Relaxed point defects in Ga2GeTe (I-42d)

Each is one defect in a periodic cell, named by the atoms that it adds and removes. Nearby atoms may have rearranged, and its site needn't be the most stable one. Unless it was free, the lattice is the bulk crystal's, which may come from another functional.

Ga in place of one Te atom (Ga25Ge12Te11, charge -2, atomic moments summing to 0.6 μB), relaxed in r2SCAN:
48
Lattice="2.981 -8.9429 -5.9694 2.981 8.9429 -5.9694 8.9429 -2.981 5.9694" pbc="T T T"
Ge 5.956 -0.008 -11.924
Te 8.921 -0.014 -8.956
Ge 5.97 -2.98 -8.943
Ge 5.927 2.97 -8.93
Ga 4.439 -4.191 -7.459
Ga 7.247 -1.597 -7.369
Ga 4.67 1.553 -7.362
Te 5.951 -5.971 -5.985
Ge 8.857 -2.932 -6.01
Te 11.909 -0.018 -5.966
Ge 3.064 2.926 -6.004
Te 5.967 5.946 -5.964
Ge 2.999 -2.946 -5.924
Ga 5.952 -0.007 -5.905
Ge 8.925 2.933 -5.919
Ga 4.381 -1.366 -4.635
Ga 7.543 1.334 -4.647
Ga 4.198 -7.438 -4.463
Ga 7.702 -4.451 -4.477
Ga 13.646 -4.49 -4.465
Ga 10.129 -1.521 -4.464
Ga 4.206 4.441 -4.463
Ge 8.934 -5.965 -2.994
Te 5.935 -2.99 -2.994
Te 11.911 -2.979 -2.99
Ge 2.996 -0.079 -3.033
Ge 8.92 0.047 -3.039
Te 5.971 2.969 -2.999
Te 11.915 2.973 -2.975
Ga 10.424 -10.704 -1.483
Ga 7.429 -7.19 -1.493
Ga 4.509 -4.775 -1.499
Ga 10.453 -4.76 -1.497
Ga 1.492 -1.225 -1.483
Ga 7.465 -1.234 -1.537
Ga 4.447 1.21 -1.534
Ga 10.454 1.158 -1.51
Ga 7.388 4.758 -1.515
Te 8.944 -2.984 -0.01
Ge 5.964 -0.003 -0.04
Te 8.93 2.972 -0.028
Ga 10.711 -7.451 1.485
Ga 7.179 -4.483 1.477
Ga 4.729 -1.473 1.481
Ga 10.732 -1.503 1.488
Ga 7.174 1.485 1.475
Ge 5.953 -2.979 2.977
Te 8.935 -0.015 2.967
